Relaxed structures from a DFT study of the aqueous equilibrium [Ce(H2O)9]⁴⁺ + C3H2O4²⁻ ⇌ [Ce(C3H3O4)(OH)(H2O)6]²⁺ + 2 H2O; ligand, in any protonation state: malonate

They can include metastable forms and fragments. Learned potentials proposed many of the starting structures.

A dissolved species (3 C, 1 Ce, 16 H and 11 O atoms, charge +2, singlet), relaxed in B3LYP-D4 in a continuum of water:
31
pbc="F F F"
Ce 0.838 -0.788 -0.025
O 0.052 1.062 -1.113
C -0.132 2.31 -0.852
O 0.749 3.05 -0.392
C -1.515 2.874 -1.158
C -2.596 1.825 -1.203
O -3.342 1.872 -2.293
O -2.792 1.008 -0.31
H -1.463 3.42 -2.111
H -1.779 3.599 -0.372
O 1.549 -0.995 2.414
O -1.463 -1.521 -0.79
O 0.495 -3.183 0.633
O 2.407 1.066 0.397
O 3.133 -1.841 0.185
O 1.377 -1.352 -1.941
O -0.788 0.373 1.493
H -4.044 1.192 -2.252
H 1.09 -1.707 2.889
H 1.404 -0.192 2.942
H -2.111 -0.796 -0.693
H -1.856 -2.29 -0.348
H 1.223 -3.568 1.148
H -0.318 -3.397 1.12
H 2.8 1.141 1.282
H 1.963 1.931 0.191
H 3.362 -2.181 1.065
H 3.329 -2.557 -0.44
H 1.108 -0.871 -2.743
H -1.601 0.649 1.009
H -1.079 -0.135 2.266

A dissolved species (3 C, 1 Ce, 18 H and 12 O atoms, charge +2, singlet), relaxed in B3LYP-D4 in a continuum of water:
34
pbc="F F F"
Ce 0.409 0.651 -0.94
O -1.221 0.001 0.517
C -2.252 -0.761 0.589
O -3.16 -0.773 -0.254
C -2.323 -1.709 1.785
C -1.286 -1.418 2.838
O -1.796 -0.983 3.982
O -0.081 -1.556 2.67
H -2.128 -2.72 1.391
H -3.337 -1.693 2.203
O -0.588 2.831 -0.185
O -0.114 -1.384 -2.318
O 0.996 -1.686 0.113
O 1.267 0.941 1.492
O -1.894 0.965 -1.968
O 2.18 2.51 -0.684
O 2.749 -0.129 -1.652
O 0.666 1.427 -2.858
H -1.08 -0.812 4.625
H -1.537 2.761 0.012
H -0.181 3.194 0.619
H 0.287 -2.152 -1.878
H 0.181 -1.401 -3.242
H 1.941 -1.876 0.218
H 0.607 -1.76 1.015
H 0.87 0.262 2.066
H 2.227 0.833 1.594
H -2.517 0.346 -1.512
H -1.93 0.752 -2.913
H 3.009 2.3 -1.143
H 2.438 2.775 0.213
H 2.711 -0.915 -2.223
H 3.343 -0.37 -0.923
H 1.546 1.55 -3.251

A dissolved species (3 C, 1 Ce, 14 H and 10 O atoms, charge +2, singlet), relaxed in B3LYP-D4 in a continuum of water:
28
pbc="F F F"
Ce -0.762 -0.891 -0.068
O 0.444 1.118 -0.975
C 1.559 0.53 -0.893
O 1.585 -0.72 -0.657
C 2.849 1.307 -0.97
C 3.3 1.727 0.411
O 4.415 2.441 0.381
O 2.72 1.452 1.451
H 3.644 0.692 -1.418
H 2.722 2.211 -1.584
O -0.792 -1.164 -2.536
O 0.404 0.045 1.899
O -2.305 1.048 -0.305
O -2.213 -1.082 1.967
O -2.952 -1.856 -0.837
O -0.404 -2.874 0.308
H 4.677 2.694 1.288
H -0.403 -0.452 -3.069
H -1.673 -1.336 -2.908
H -0.133 0.553 2.529
H 1.241 0.556 1.775
H -3.042 1.099 0.327
H -1.884 1.924 -0.302
H -2.364 -0.275 2.488
H -3.095 -1.448 1.79
H -3.241 -2.666 -0.386
H -3.717 -1.256 -0.826
H -0.579 -3.379 1.122

A dissolved species (3 C, 1 Ce, 16 H and 11 O atoms, charge +2, singlet), relaxed in B3LYP-D4 in a continuum of water:
31
pbc="F F F"
Ce 0.623 -0.861 0.574
O -1.055 -0.462 -0.93
C -2.222 0.082 -0.938
O -2.995 0.065 0.035
C -2.647 0.728 -2.243
C -1.723 1.812 -2.741
O -2.091 2.257 -3.937
O -0.765 2.273 -2.143
H -2.704 -0.052 -3.02
H -3.654 1.161 -2.146
O 1.987 -0.539 -1.502
O 2.955 -0.266 1.29
O 0.811 -2.785 -0.146
O -1.515 -1.423 1.663
O 1.211 -2.248 2.616
O 0.794 1.561 -0.029
O 0.406 0.502 2.73
H -1.497 2.979 -4.224
H 2.535 0.261 -1.555
H 2.564 -1.277 -1.754
H 3.318 0.542 0.89
H 3.091 -0.173 2.247
H 1.554 -3.4 -0.014
H -2.219 -0.871 1.22
H -1.585 -1.277 2.619
H 1.564 -1.751 3.371
H 1.832 -2.979 2.465
H 0.178 1.819 -0.759
H 0.625 2.175 0.702
H 1.077 1.196 2.836
H -0.451 0.952 2.821

A dissolved species (3 C, 1 Ce, 14 H and 10 O atoms, charge +2, singlet), relaxed in B3LYP-D4 in a continuum of water:
28
pbc="F F F"
Ce 0.216 -0.186 0.379
O -1.64 0.81 -0.237
C -2.357 1.038 -1.307
O -3.537 1.366 -1.24
C -1.649 0.928 -2.648
C -0.654 -0.21 -2.812
O 0.121 -0.474 -1.791
O -0.563 -0.823 -3.87
H -2.389 0.889 -3.454
H -1.071 1.863 -2.769
O 1.397 -2.365 0.081
O 0.254 -1.226 2.655
O 1.188 1.899 -0.584
O 2.595 0.127 1.062
O -0.115 1.541 2.154
O -1.494 -1.96 0.383
H -2.369 -1.715 0.728
H 0.925 -0.879 3.265
H 2.847 1.005 1.393
H 2.109 -2.581 0.706
H 1.455 2.566 0.07
H 0.573 1.6 2.838
H 0.603 2.361 -1.207
H 1.763 -2.513 -0.806
H -1.261 -2.802 0.808
H -0.239 2.447 1.824
H 2.933 -0.512 1.711
H 0.359 -2.192 2.666

A dissolved species (3 C, 1 Ce, 16 H and 11 O atoms, charge +2, singlet), relaxed in B3LYP-D4 in a continuum of water:
31
pbc="F F F"
Ce -0.912 0.271 -0.504
O 3.215 1.132 1.142
C 3.181 0.506 2.19
O 4.215 0.43 3.015
C 1.982 -0.263 2.699
C 0.844 -0.169 1.713
O 0.699 -1.057 0.819
O 0.08 0.837 1.717
H 2.28 -1.31 2.857
H 1.688 0.164 3.67
O -3.058 -0.213 -1.736
O -2.556 -0.465 1.223
O -1.774 2.079 -0.022
O 0.547 -0.944 -2.221
O 1.229 1.555 -0.767
O -1.454 -2.304 -0.494
O -0.91 1.419 -2.745
H 4.969 0.941 2.659
H -3.586 -0.957 -1.404
H -2.976 -0.351 -2.694
H -2.936 -1.335 1.015
H -3.301 0.126 1.413
H -1.544 2.67 0.714
H 0.064 -1.655 -2.673
H 1.287 -1.386 -1.773
H 1.962 1.42 -0.122
H 1.622 1.46 -1.65
H -1.696 -2.655 -1.367
H -0.668 -2.805 -0.224
H -0.823 0.858 -3.534
H -1.669 2.001 -2.914

A dissolved species (3 C, 1 Ce, 14 H and 10 O atoms, charge +2, singlet), relaxed in B3LYP-D4 in a continuum of water:
28
pbc="F F F"
Ce -0.415 1.355 -0.311
O -0.265 -3.813 2.021
C 0.224 -2.797 1.327
O -0.123 -2.572 0.174
C 1.26 -2.017 2.097
C 1.44 -0.577 1.655
O 0.358 0.074 1.369
O 2.565 -0.065 1.61
H 2.216 -2.557 2.007
H 0.992 -2.019 3.166
O 0.523 2.526 -2.288
O -2.16 -0.403 0.04
O 0.536 -0.538 -1.548
O -2.224 1.8 -1.985
O -1.363 2.82 0.776
O 1.832 2.179 0.283
H -1.733 -1.279 0.103
H 1.439 2.333 -2.549
H 0.162 -0.7 -2.43
H -1.281 2.882 1.746
H -3.12 1.854 -1.612
H 2.305 1.465 0.788
H -2.283 1.174 -2.725
H 0.373 -1.353 -1.009
H -0.886 -4.329 1.469
H 0.004 2.533 -3.109
H -2.82 -0.477 -0.668
H 2.443 2.503 -0.398

A dissolved species (3 C, 1 Ce, 12 H and 9 O atoms, charge +2, singlet), relaxed in B3LYP-D4 in a continuum of water:
25
pbc="F F F"
Ce 0.309 -0.344 0.294
O -1.662 0.335 -0.328
C -2.232 1.319 -0.983
O -3.441 1.508 -0.938
C -1.321 2.186 -1.833
C 0.016 2.569 -1.219
O 0.656 1.628 -0.565
O 0.486 3.69 -1.36
H -1.087 1.593 -2.737
H -1.856 3.089 -2.149
O -0.426 -2.19 -1.164
O 2.176 -1.108 1.708
O 0.044 1.062 2.268
O -0.852 -1.801 1.89
O 2.09 -0.838 -1.309
H -1.815 -1.876 1.775
H 0.589 1.865 2.325
H -1.338 -2.494 -1.017
H 2.463 -1.737 -1.322
H 2.699 -1.859 1.378
H 0.076 0.642 3.144
H 1.97 -1.306 2.638
H 2.849 -0.23 -1.314
H 0.127 -2.99 -1.156
H -0.518 -2.711 1.976

A dissolved species (3 C, 1 Ce, 16 H and 11 O atoms, charge +2, singlet), relaxed in B3LYP-D4 in a continuum of water:
31
pbc="F F F"
Ce 0.33 -0.168 0.029
O -1.039 0.778 -1.422
C -2.266 1.212 -1.52
O -2.82 1.354 -2.607
C -2.969 1.584 -0.226
C -2.768 0.65 0.956
O -3.68 0.445 1.754
O -1.589 0.117 1.104
H -4.039 1.724 -0.41
H -2.55 2.56 0.082
O 1.824 0.398 1.97
O 0.86 -1.027 -2.317
O -1.028 -2.154 -0.668
O 0.233 2.273 0.674
O 0.068 -1.897 1.895
O 2.253 1.082 -0.987
O 2.23 -1.848 -0.06
H 0.862 -2.283 2.298
H 2.964 0.519 -1.336
H 1.972 -2.732 -0.372
H 0.509 -0.432 -3
H -1.05 -2.825 0.034
H 1.049 2.727 0.94
H 2.226 -0.351 2.44
H 2.693 1.765 -0.455
H 1.792 -1.174 -2.546
H -0.173 2.839 -0.003
H 2.682 -1.992 0.787
H -0.479 -1.573 2.629
H 2.55 1.017 1.79
H -0.648 -2.587 -1.451

A dissolved species (3 C, 1 Ce, 12 H and 9 O atoms, charge +2, singlet), relaxed in B3LYP-D4 in a continuum of water:
25
pbc="F F F"
Ce -0.101 -0.773 -0.177
O 0.251 1.575 -0.772
C 0.957 2.452 -0.27
O 0.957 3.68 -0.734
C 1.895 2.229 0.878
C 1.357 1.331 1.994
O 0.651 0.306 1.633
O 1.635 1.58 3.163
H 2.772 1.702 0.455
H 2.24 3.184 1.288
O -0.685 -2.938 -1.297
O -0.05 -2.551 1.528
O -1.455 -0.225 -2.184
O 1.775 -1.088 -0.95
O -2.296 -0.222 0.828
H -1.611 -3.219 -1.208
H -1.818 0.674 -2.251
H 1.998 -1.002 -1.894
H -0.591 -3.347 1.395
H -2.336 -0.28 1.798
H -3.053 -0.737 0.498
H -0.178 -2.284 2.453
H 0.356 3.757 -1.503
H -2.178 -0.829 -2.424
H -0.489 -2.974 -2.248

A dissolved species (3 C, 1 Ce, 14 H and 10 O atoms, charge +2, singlet), relaxed in B3LYP-D4 in a continuum of water:
28
pbc="F F F"
Ce -0.415 0.142 -0.233
O 0.406 -1.761 0.483
C 1.496 -2.261 1.005
O 1.646 -3.469 1.16
C 2.557 -1.268 1.449
C 2.802 -0.101 0.508
O 1.742 0.491 0.024
O 3.938 0.282 0.246
H 3.497 -1.793 1.651
H 2.194 -0.832 2.398
O -1.817 -0.571 1.686
O -0.093 2.041 -1.824
O -2.213 -1.153 -1.337
O 0.424 -0.853 -2.343
O -2.52 1.56 -0.264
O -0.166 1.881 1.518
H -2.709 -0.186 1.722
H -1.93 -1.529 1.795
H 0.832 2.192 -2.082
H -0.429 2.902 -1.522
H -1.952 -2.026 -1.674
H -3.014 -1.298 -0.806
H 1.393 -0.92 -2.374
H 0.166 -0.387 -3.156
H -2.373 2.511 -0.126
H -3.035 1.492 -1.085
H 0.526 2.546 1.367
H -0.953 2.368 1.815

A dissolved species (3 C, 1 Ce, 16 H and 11 O atoms, charge +2, singlet), relaxed in B3LYP-D4 in a continuum of water:
31
pbc="F F F"
Ce -0.713 -0.685 -0.664
O -0.404 0.988 0.846
C 0.328 2.035 1.01
O 0.78 2.715 0.075
C 0.608 2.429 2.449
C 1.454 1.433 3.206
O 1.87 1.927 4.367
O 1.744 0.306 2.838
H -0.352 2.506 2.989
H 1.093 3.413 2.495
O 0.601 -1.588 1.224
O -2.75 0.724 -1.066
O -0.117 1.345 -2.035
O -1.457 -1.134 -3.017
O -0.231 -3.09 -1.26
O -2.234 -1.7 0.312
O 1.704 -0.856 -1.36
H 0.341 -3.233 -2.032
H 0.297 1.978 -1.384
H -1.6 -0.352 -3.575
H 1.911 -0.67 -2.29
H 1.268 -2.269 1.044
H -2.094 -2.302 1.062
H -2.679 1.338 -1.815
H -3.581 0.239 -1.194
H 2.395 1.257 4.846
H 0.533 1.2 -2.74
H -0.903 -1.739 -3.538
H 1.04 -0.887 1.762
H -1.017 -3.641 -1.407
H 2.164 -1.685 -1.146

A dissolved species (3 C, 1 Ce, 14 H and 10 O atoms, charge +2, singlet), relaxed in B3LYP-D4 in a continuum of water:
28
pbc="F F F"
Ce -0.218 0.258 1.087
O 1.692 -0.729 -0.121
C 0.957 -1.268 -1.002
O -0.303 -1.242 -0.854
C 1.578 -1.861 -2.243
C 2.001 -0.815 -3.256
O 1.35 0.349 -3.133
O 2.824 -1.019 -4.123
H 2.465 -2.452 -1.978
H 0.853 -2.518 -2.748
O 0.457 1.816 -0.739
O -1.794 0.121 3.019
O -0.136 -2.037 2.034
O -2.478 0.288 0.032
O 1.31 0.708 2.377
O -1.001 2.567 1.586
H 1.64 0.97 -3.83
H 0.742 1.453 -1.601
H -0.18 2.521 -0.936
H -2.289 -0.71 3.116
H -2.452 0.833 3.087
H -0.128 -2.116 3.002
H -0.814 -2.659 1.72
H -3.091 0.987 0.316
H -2.49 0.294 -0.939
H 2.267 0.591 2.243
H -0.833 2.884 2.489
H -1.927 2.786 1.393

A dissolved species (3 C, 1 Ce, 12 H and 9 O atoms, charge +2, singlet), relaxed in B3LYP-D4 in a continuum of water:
25
pbc="F F F"
Ce 0.474 0.216 -0.064
O -1.031 -0.029 1.487
C -2.048 -0.794 1.809
O -2.593 -0.716 2.902
C -2.545 -1.752 0.739
C -1.479 -2.441 -0.096
O -0.478 -1.697 -0.501
O -1.572 -3.623 -0.403
H -3.208 -2.499 1.19
H -3.143 -1.143 0.035
O -0.189 0.456 -2.411
O 2.387 -1.278 0.155
O 2.309 1.567 -1.034
O -0.57 2.431 -0.1
O 1.704 1.096 1.867
H -0.266 -0.36 -2.934
H -0.62 2.895 -0.953
H 3.278 -0.889 0.158
H 2.601 1.296 -1.922
H 2.414 1.735 1.687
H 2.147 2.524 -1.088
H 2.421 -2.045 -0.443
H 1.173 1.472 2.59
H -1.458 2.484 0.292
H 0.293 1.095 -2.963

A dissolved species with 12 outer waters (3 C, 1 Ce, 40 H and 23 O atoms, charge +2, singlet), relaxed in B3LYP-D4 in a continuum of water:
67
pbc="F F F"
Ce -0.967 -1.175 0.079
O -3.044 -0.89 -0.889
C -4.207 -0.454 -0.568
O -4.698 -0.563 0.571
C -4.998 0.238 -1.667
C -4.559 1.672 -1.879
O -5.517 2.435 -2.357
O -3.427 2.088 -1.651
H -4.829 -0.285 -2.623
H -6.071 0.216 -1.443
O -0.353 -1.535 -2.354
O 1.391 -0.491 -0.201
O -0.959 -3.222 -0.117
O -2.669 -1.735 1.855
O 0.29 -1.736 2.153
O -0.924 1.021 -1.288
O -1.285 0.772 1.523
H -5.194 3.382 -2.528
H -0.238 -0.646 -2.728
H 0.545 -1.952 -2.381
H 1.636 0.132 -0.934
H 1.808 -0.155 0.634
H -0.198 -3.81 -0.357
H -3.515 -1.31 1.544
H -2.469 -1.346 2.721
H 0.99 -1.067 2.345
H 0.762 -2.611 2.101
H -1.849 1.341 -1.403
H -0.46 1.732 -0.798
H -1.184 0.666 2.507
H -0.752 1.559 1.27
O 1.295 -4.695 -0.67
H 1.751 -4.063 -1.274
H 1.306 -5.56 -1.105
O 2.261 0.207 2.23
H 3.155 -0.01 2.587
H 1.951 1.022 2.687
O 2.883 2.513 0.091
H 2.835 2.034 -0.766
H 3.037 1.817 0.752
O 3.726 -0.86 -3.62
H 3.575 -0.921 -4.577
H 4.691 -0.834 -3.518
O 0.254 2.86 0.589
H -0.034 3.763 0.386
H 1.222 2.809 0.359
O 1.079 2.466 3.304
H 1.536 3.204 3.734
H 0.741 2.812 2.45
O 2.188 -2.502 -1.975
H 2.135 -1.899 -1.203
H 2.806 -2.059 -2.598
O 4.748 -0.413 3.207
H 5.446 -0.314 2.541
H 4.82 -1.335 3.5
O -4.843 4.92 -2.839
H -4.425 5.348 -2.074
H -4.192 5.004 -3.554
O 2.302 1.062 -2.213
H 2.824 0.447 -2.78
H 1.652 1.481 -2.797
O -0.863 0.711 4.177
H -0.132 1.361 4.063
H -0.425 -0.114 4.437
O 1.567 -4.111 2.01
H 1.569 -4.389 1.064
H 2.501 -4.035 2.256

A dissolved species with 12 outer waters (3 C, 1 Ce, 40 H and 23 O atoms, charge +2, singlet), relaxed in B3LYP-D4 in a continuum of water:
67
pbc="F F F"
Ce -0.405 -1.246 0.084
O -2.051 -0.659 -1.491
C -3.053 0.137 -1.457
O -3.68 0.427 -0.415
C -3.459 0.765 -2.78
C -2.524 1.878 -3.197
O -2.943 2.543 -4.241
O -1.469 2.132 -2.611
H -3.436 0.006 -3.579
H -4.48 1.168 -2.726
O 1.025 -1.042 -2.004
O 1.999 -0.921 0.679
O -0.452 -3.183 -0.606
O -2.629 -1.658 1.057
O 0.094 -2.605 2.201
O -0.107 1.093 -0.509
O -0.559 0.156 2.187
H -2.32 3.313 -4.509
H 1.608 -0.258 -1.885
H 1.646 -1.801 -1.967
H 2.404 -0.145 0.215
H 2.212 -0.896 1.646
H -0.132 -3.964 -0.086
H -3.199 -0.9 0.795
H -2.661 -1.774 2.039
H 0.846 -2.216 2.71
H 0.341 -3.534 1.971
H -0.625 1.45 -1.267
H -0.009 1.824 0.143
H 0.255 0.66 2.343
H -1.275 0.831 2.073
O -1.437 4.502 -5.022
H -0.598 4.411 -4.513
H -1.805 5.362 -4.765
O 2.847 0.939 -1.094
H 2.563 1.888 -1.021
H 3.781 0.959 -1.349
O 0.568 -5.049 1.117
H 0.137 -5.885 1.346
H 1.479 -5.273 0.784
O -2.261 -2.352 3.645
H -2.17 -1.637 4.293
H -1.351 -2.5 3.298
O 2.175 -1.221 3.333
H 1.9 -0.457 3.903
H 2.94 -1.629 3.766
O 0.669 3.666 -3.402
H -0.059 3.053 -3.143
H 1.247 3.143 -3.98
O 2 3.544 -0.928
H 1.543 3.666 -1.791
H 1.284 3.567 -0.266
O 1.33 0.882 4.839
H 1.76 1.72 4.604
H 0.387 1.034 4.667
O 3.006 -5.394 0.036
H 3.078 -4.493 -0.367
H 3.74 -5.449 0.667
O -0.089 3.275 1.144
H 0.396 3.194 1.98
H -1.013 3.018 1.36
O 2.996 -2.876 -1.055
H 3.874 -2.604 -1.365
H 2.778 -2.255 -0.323
O -2.504 1.97 1.624
H -2.965 1.496 0.897
H -3.19 2.2 2.269

A dissolved species with 12 outer waters (3 C, 1 Ce, 40 H and 23 O atoms, charge +2, singlet), relaxed in B3LYP-D4 in a continuum of water:
67
pbc="F F F"
Ce -1.02 0.113 0.955
O 3.179 0.649 2.226
C 3.279 -0.103 3.194
O 4.43 -0.505 3.673
C 2.083 -0.628 3.964
C 0.83 -0.502 3.13
O 0.73 -1.222 2.084
O -0.059 0.346 3.387
H 2.26 -1.681 4.229
H 1.996 -0.047 4.895
O -2.929 -0.232 -0.616
O -2.551 -1.232 2.373
O -2.229 1.572 1.783
O 0.576 -0.582 -0.821
O 0.864 1.719 1.088
O -1.218 -2.453 0.379
O -1.134 1.877 -0.865
H 5.211 -0.111 3.153
H -3.513 -1.024 -0.519
H -2.623 -0.249 -1.56
H -2.395 -2.119 2.003
H -3.526 -1.063 2.237
H -3.143 1.727 1.448
H 0.613 -1.543 -0.934
H 1.521 -0.279 -0.75
H 1.689 1.383 1.505
H 1.154 2.125 0.231
H -1.56 -2.694 -0.515
H -0.389 -2.971 0.504
H -0.687 1.662 -1.716
H -2.045 2.116 -1.093
O 3.133 0.297 -0.731
H 3.384 0.251 0.208
H 2.889 1.24 -0.883
O 6.493 0.474 2.407
H 6.988 -0.213 1.933
H 6.217 1.101 1.718
O 1.248 -3.617 0.937
H 1.882 -3.551 0.207
H 1.342 -2.775 1.435
O 2.476 -0.151 -3.527
H 2.86 -0.202 -2.631
H 2.329 -1.073 -3.788
O -2.238 -3.026 -2.099
H -1.916 -3.768 -2.632
H -2.066 -2.208 -2.62
O -4.516 -2.49 -0.623
H -5.278 -2.378 -1.212
H -3.813 -2.883 -1.189
O -4.714 1.517 0.533
H -5.243 2.184 0.07
H -4.192 1.043 -0.151
O 1.906 2.677 -1.237
H 1.347 2.445 -2.002
H 2.158 3.627 -1.341
O 0.18 1.289 -3.237
H 0.997 0.739 -3.373
H 0.109 1.861 -4.017
O -1.986 -0.481 -3.157
H -1.2 0.106 -3.262
H -2.582 -0.257 -3.888
O -5.162 -0.933 1.812
H -5.11 -1.539 1.049
H -5.193 -0.039 1.405
O 2.642 5.31 -1.415
H 3.325 5.473 -2.084
H 1.912 5.899 -1.665

A dissolved species with 12 outer waters (3 C, 1 Ce, 40 H and 23 O atoms, charge +2, singlet), relaxed in B3LYP-D4 in a continuum of water:
67
pbc="F F F"
Ce -1.281 0.445 0.333
O 2.752 1.272 2.009
C 2.681 0.775 3.134
O 3.734 0.498 3.86
C 1.37 0.446 3.817
C 0.234 0.383 2.821
O 0.328 -0.46 1.866
O -0.743 1.163 2.877
H 1.47 -0.523 4.328
H 1.178 1.215 4.58
O -3.132 -0.386 -1.11
O -2.843 -0.673 1.885
O -2.549 2.093 0.762
O 0.48 -0.162 -1.392
O 0.55 2.101 0.455
O -1.075 -2.08 0.128
O -1.393 1.869 -1.756
H 4.599 0.741 3.381
H -3.616 -1.16 -0.737
H -2.935 -0.589 -2.057
H -3.419 -1.342 1.448
H -3.445 -0.014 2.314
H -2.242 3.008 0.655
H 0.204 -0.98 -1.873
H 1.322 -0.388 -0.908
H 1.359 1.859 0.958
H 0.854 2.621 -0.338
H -1.113 -2.315 -0.826
H -0.174 -2.386 0.399
H -0.956 1.46 -2.518
H -2.33 2.042 -2.023
O 2.811 -0.672 -0.159
H 2.902 -0.005 0.546
H 3.438 -0.41 -0.879
O 1.504 3.522 -1.615
H 0.832 4.111 -1.99
H 1.657 2.832 -2.304
O -2.619 -0.851 -3.761
H -2.331 -0.058 -4.241
H -3.348 -1.219 -4.285
O 1.931 -3.172 3.388
H 2.328 -4.04 3.546
H 1.794 -3.134 2.414
O -4.348 -2.375 0.315
H -4.051 -3.295 0.228
H -5.314 -2.42 0.397
O 4.273 0.191 -2.288
H 4.596 -0.51 -2.873
H 3.501 0.587 -2.757
O 1.497 -2.955 0.638
H 1.753 -3.729 0.116
H 2.06 -2.213 0.313
O -4.082 2.097 -2.144
H -4.425 1.955 -3.04
H -4.111 1.216 -1.721
O -0.652 -2.33 -2.59
H -1.335 -1.921 -3.169
H -0.231 -3.036 -3.101
O 1.917 1.329 -3.209
H 1.606 1.267 -4.125
H 1.298 0.777 -2.671
O 6.018 1.068 2.736
H 5.919 1.687 1.995
H 6.421 0.277 2.344
O -4.22 1.476 2.827
H -3.71 1.889 2.088
H -5.15 1.531 2.557

A dissolved species with 12 outer waters (3 C, 1 Ce, 42 H and 24 O atoms, charge +2, singlet), relaxed in B3LYP-D4 in a continuum of water:
70
pbc="F F F"
Ce -0.825 -1.723 -0.438
O -2.596 -0.804 -1.582
C -3.872 -0.684 -1.621
O -4.663 -1.393 -0.978
C -4.417 0.401 -2.548
C -3.358 1.421 -2.88
O -2.947 1.418 -4.115
O -2.907 2.181 -2.011
H -4.795 -0.086 -3.458
H -5.257 0.9 -2.044
O 0.486 -1.117 -2.52
O 1.096 -0.527 0.674
O -1.225 -3.382 -1.649
O -2.917 -2.717 0.561
O -0.358 -2.969 1.667
O -0.416 0.964 -1.122
O -1.632 -0.116 1.383
H -2.188 2.088 -4.305
H 0.48 -0.146 -2.419
H 1.432 -1.383 -2.486
H 1.762 -0.121 0.066
H 1.581 -1.168 1.254
H -0.482 -3.986 -1.815
H -3.685 -2.31 0.079
H -3.039 -2.523 1.511
H -0.972 -2.731 2.398
H 0.559 -2.827 2.007
H -1.246 1.424 -1.343
H -0.002 1.492 -0.423
H -0.839 0.394 1.617
H -2.317 0.559 1.099
O 1.309 -3.266 -0.609
H 1.671 -3.619 0.218
H 2.061 -2.801 -1.043
O 3.041 0.68 -0.846
H 3.68 0.851 -0.11
H 2.876 1.527 -1.286
O -1.095 4.284 -2.289
H -1.54 5.145 -2.278
H -1.801 3.624 -2.112
O 2.218 -2.367 2.354
H 3.075 -2.38 1.859
H 2.383 -1.862 3.187
O -3.477 1.655 0.66
H -3.442 2.471 1.182
H -3.324 1.932 -0.271
O -1.003 3.005 -4.683
H -0.931 3.618 -3.907
H -1.216 3.568 -5.445
O 1.391 3.884 3.029
H 0.487 4.037 3.348
H 1.446 4.39 2.203
O 2.597 -0.741 4.535
H 1.904 -0.822 5.208
H 2.365 0.067 4.017
O 4.465 -2.044 0.811
H 4.553 -1.088 1.024
H 4.107 -2.06 -0.096
O 2.098 1.251 2.734
H 1.516 0.836 2.068
H 1.804 2.189 2.824
O 3.157 -1.751 -1.923
H 3.263 -0.802 -1.656
H 3.799 -1.93 -2.625
O -2.394 -1.987 3.209
H -2.196 -1.102 2.829
H -2.641 -1.856 4.136
O 4.456 0.705 1.449
H 5.205 1.255 1.724
H 3.687 0.975 2.012

A dissolved species with 12 outer waters (3 C, 1 Ce, 42 H and 24 O atoms, charge +2, singlet), relaxed in B3LYP-D4 in a continuum of water:
70
pbc="F F F"
Ce -0.252 -1.681 0.384
O -2.217 -1.181 -0.732
C -3.345 -0.594 -0.585
O -3.921 -0.458 0.511
C -3.978 -0.022 -1.844
C -3.407 1.337 -2.192
O -4.276 2.143 -2.738
O -2.226 1.636 -1.995
H -3.757 -0.683 -2.699
H -5.066 0.056 -1.73
O 0.169 -2.492 -1.937
O 1.978 -0.55 0.672
O -0.913 -3.655 0.455
O -2.13 -1.642 2.085
O 0.567 -1.946 2.793
O 0.069 0.169 -1.551
O -0.659 0.704 1.274
H -3.885 3.052 -3.031
H 0.431 -1.712 -2.452
H 0.862 -3.187 -2.086
H 2.294 0.053 -0.049
H 2.089 -0.001 1.483
H -0.454 -4.411 0.054
H -2.893 -1.192 1.628
H -1.955 -1.117 2.885
H 0.26 -1.187 3.36
H 1.535 -1.966 2.856
H -0.807 0.595 -1.7
H 0.634 0.88 -1.214
H -0.053 1.435 0.957
H -1.558 0.994 1.055
O 1.838 -3.229 0.474
H 1.812 -3.992 1.12
H 2.537 -2.621 0.766
O 2.073 -4.392 -1.993
H 2.881 -4.177 -2.483
H 2.223 -4.06 -1.077
O 4.782 1.908 0.845
H 5.466 1.237 0.993
H 4.099 1.731 1.529
O 2.175 0.639 -3.599
H 1.353 0.336 -3.168
H 2.566 -0.162 -3.979
O -0.66 0.112 3.94
H -0.355 0.71 4.638
H -0.615 0.61 3.092
O 0.921 2.727 0.521
H 0.321 3.239 -0.071
H 1.63 2.39 -0.071
O -0.778 3.912 -1.301
H -0.216 4.157 -2.053
H -1.317 3.156 -1.627
O 2.525 1.433 2.498
H 2.458 1.49 3.463
H 1.887 2.083 2.146
O 1.651 -5.358 2.07
H 0.985 -5.119 2.762
H 2.458 -5.585 2.556
O 2.811 1.391 -0.999
H 3.691 1.579 -0.602
H 2.894 1.206 -1.959
O -0.271 -4.414 3.769
H -0.051 -3.489 3.516
H -0.089 -4.469 4.719
O -3.544 4.459 -3.537
H -3.283 5.029 -2.766
H -2.77 4.446 -4.121
O -2.788 5.799 -1.305
H -1.997 5.219 -1.194
H -2.437 6.694 -1.428
